Ta5RuGe2 (P-4m2)

Ta5RuGe2 was modelled from V5RuGe2 (P-4m2; itself a constructed crystal) by replacing V by Ta.

Method
Our DFT code relaxed the cell in r2SCAN, with our DFT code's soft PAW datasets, plane waves to 500 eV, Gaussian smearing of 0.1 eV. A copy was also relaxed with the hybrid HSE06 (our DFT code), PBEsol (our DFT code) and the machine-learned potential MACE-MPA-0.

Computing times, on virtual CPUs of a shared AMD EPYC server
Method | k-points | One run
r2SCAN (our DFT code) | 7×7×7 | 58 s on 1 CPU
r2SCAN (GPAW) | 7×7×7 | not given
PBEsol (our DFT code) | 7×7×7 | 33 s on 1 CPU
OFR2 (VASP) | 7×7×7 | not given
r2SCAN+D3(BJ)-ATM (our DFT code) | 7×7×7 | 41 s on 1 CPU
HSE06 (our DFT code) | 6×6×6 | 80 s on 4 CPUs
MACE-MPA-0 | n/a | under 1 s on 1 CPU
One run is the wall time to compute the 8-atom cell from scratch, at fixed geometry with those k-points, plus any analysis of its bands, orbitals and charges, which differs between methods.

HSE06 tends to make a metal's bands too wide and its moments too large, so a GGA is often nearer to measurement. The density of states is a broadened average over interpolated bands, and can be 20% or more from the value at the Fermi level itself.

Structure
data_Ta5RuGe2
_symmetry_space_group_name_H-M 'P-4m2'
_symmetry_Int_Tables_number 115
_cell_length_a 5.1
_cell_length_b 5.1
_cell_length_c 5.019
_cell_angle_alpha 90
_cell_angle_beta 90
_cell_angle_gamma 90
loop_
_atom_site_label
_atom_site_fract_x
_atom_site_fract_y
_atom_site_fract_z
Ta1 0 0 0
Ta2 0.2511 0.5 0.2503
Ge1 0.5 0 0.2447
Ru1 0 0 0.5

Stability
At 0 K, PBEsol finds no imaginary vibration at the zone centre.

Properties
Property | Method and value
Formation energy (eV/atom) | r2SCAN gives −0.288, HSE06 gives −0.370, PBEsol gives −0.293, MACE-MPA-0 gives −0.246
Volume per atom (Å³) | r2SCAN gives 16.32, HSE06 gives 16.26, PBEsol gives 16.07, MACE-MPA-0 gives 16.23
Bulk modulus (GPa) | PBEsol gives 219, MACE-MPA-0 gives 244
Density of states at E_F (states/eV per atom) | r2SCAN gives 0.40, HSE06 gives 0.31, PBEsol gives 0.42
Shear modulus (GPa) | PBEsol gives 109, MACE-MPA-0 gives 84
Debye temperature from elasticity (K) | PBEsol gives 356, MACE-MPA-0 gives 315
Highest phonon at Γ (cm⁻¹) | PBEsol gives 261, MACE-MPA-0 gives 185

It has no band gap in r2SCAN, and the states at the Fermi level are mainly Ta d. It has none in HSE06 either.